Relaxed structures: Fm-3m SnTe(100) on P42/mnm MgF2(100)

2 cells of SnTe(100) on 3 of MgF2(100), with [011] along [010]; the film is strained by +2.4% and +1.3% in the plane and −0.1% along its normal. The learned potential PET-MAD placed the film on the substrate, for up to three pairs of terminations. DFT then relaxed up to 6 Å on each side of the interface, with the rest of the substrate held and the rest of the film rigid, and the same atoms of each slab alone.

The interface (48 F, 24 Mg, 14 Sn and 14 Te atoms), relaxed in r2SCAN+rVV10:
100
Lattice="0 4.5863 0 -9.08 0 0 0 0 53.76" pbc="T T F"
F -6.054 1.638 7.051
F -3.028 1.638 7.051
F -0.001 1.638 7.051
Mg -7.567 2.237 8.033
Mg -4.541 2.237 8.033
Mg -1.514 2.237 8.033
F -6.054 3.308 8.88
F -3.027 3.308 8.88
F 0 3.308 8.88
F -7.567 0.953 9.492
F -4.541 0.953 9.492
F -1.514 0.953 9.492
Mg -6.054 0.003 10.37
Mg -3.027 0.003 10.37
Mg -0.001 0.003 10.37
F -7.567 3.659 11.259
F -4.54 3.659 11.259
F -1.514 3.659 11.259
F -6.053 1.375 11.78
F -3.027 1.375 11.78
F 0 1.375 11.78
Mg -7.567 2.293 12.68
Mg -4.54 2.293 12.68
Mg -1.513 2.293 12.68
F -6.053 3.198 13.585
F -3.027 3.198 13.585
F 0 3.198 13.585
F -7.567 0.905 14.069
F -4.54 0.905 14.069
F -1.513 0.905 14.069
Mg -6.053 0 14.973
Mg -3.027 0 14.973
Mg 0 0 14.973
F -7.567 3.682 15.878
F -4.54 3.682 15.878
F -1.513 3.682 15.878
F -6.053 1.388 16.362
F -3.027 1.388 16.362
F 0 1.388 16.362
Mg -7.567 2.293 17.267
Mg -4.54 2.293 17.267
Mg -1.513 2.293 17.267
F -6.053 3.198 18.171
F -3.027 3.198 18.171
F 0 3.198 18.171
F -7.567 0.905 18.655
F -4.54 0.905 18.655
F -1.513 0.905 18.655
Mg -6.053 0 19.56
Mg -3.027 0 19.56
Mg 0 0 19.56
F -7.563 3.656 20.439
F -1.518 3.657 20.444
F -4.539 3.657 20.453
F -0.003 1.35 21.003
F -6.046 1.354 21.007
F -3.032 1.356 21.009
Mg -7.561 2.307 21.87
Mg -4.538 2.307 21.899
Mg -1.523 2.308 21.88
F -6.051 3.283 22.72
F -3.03 3.285 22.741
F -0.001 3.282 22.674
F -7.567 1.044 23.378
F -4.541 1.037 23.422
F -1.515 1.042 23.391
Mg -9.076 4.541 24.138
Mg -6.073 4.547 24.209
Mg -3.014 4.551 24.245
F -7.598 3.764 25.04
F -4.556 3.81 25.124
F -1.471 3.772 25.06
Te -6.989 1.35 27.614
Te -2.483 1.351 27.598
Sn -0.198 3.438 27.762
Sn -4.736 3.454 27.811
Sn -7.011 1.223 30.678
Sn -2.483 1.223 30.688
Te -0.207 3.617 30.743
Te -4.742 3.62 30.805
Te -7.014 1.345 33.962
Te -2.474 1.345 33.962
Sn -4.744 3.638 33.962
Sn -0.204 3.638 33.962
Sn -7.014 1.345 37.128
Sn -2.474 1.345 37.128
Te -4.744 3.638 37.128
Te -0.204 3.638 37.128
Te -7.014 1.345 40.293
Te -2.474 1.345 40.293
Sn -4.744 3.638 40.293
Sn -0.204 3.638 40.293
Te -4.767 3.544 43.538
Te -0.227 3.544 43.538
Sn -7.02 1.35 43.583
Sn -2.48 1.35 43.583
Sn -4.749 3.78 46.529
Sn -0.209 3.78 46.529
Te -7.028 1.224 46.597
Te -2.488 1.224 46.597

The strained slab of Fm-3m SnTe(100) alone (14 Sn and 14 Te atoms), relaxed in r2SCAN+rVV10:
28
Lattice="0 4.5863 0 -9.08 0 0 0 0 32" pbc="T T F"
Te -7.021 1.189 6.536
Te -2.48 1.188 6.537
Sn -4.751 3.727 6.652
Sn -0.209 3.726 6.652
Sn -7.018 1.298 9.533
Sn -2.478 1.298 9.534
Te -4.747 3.487 9.604
Te -0.207 3.487 9.604
Te -7.014 1.278 12.836
Te -2.474 1.278 12.836
Sn -4.744 3.571 12.836
Sn -0.204 3.571 12.836
Sn -7.014 1.278 16.001
Sn -2.474 1.278 16.001
Te -4.744 3.571 16.001
Te -0.204 3.571 16.001
Te -7.014 1.278 19.166
Te -2.474 1.278 19.166
Sn -4.744 3.571 19.166
Sn -0.204 3.571 19.166
Te -4.766 3.478 22.412
Te -0.226 3.478 22.412
Sn -7.02 1.284 22.457
Sn -2.48 1.284 22.457
Sn -4.748 3.714 25.403
Sn -0.208 3.714 25.403
Te -7.028 1.158 25.471
Te -2.488 1.158 25.471
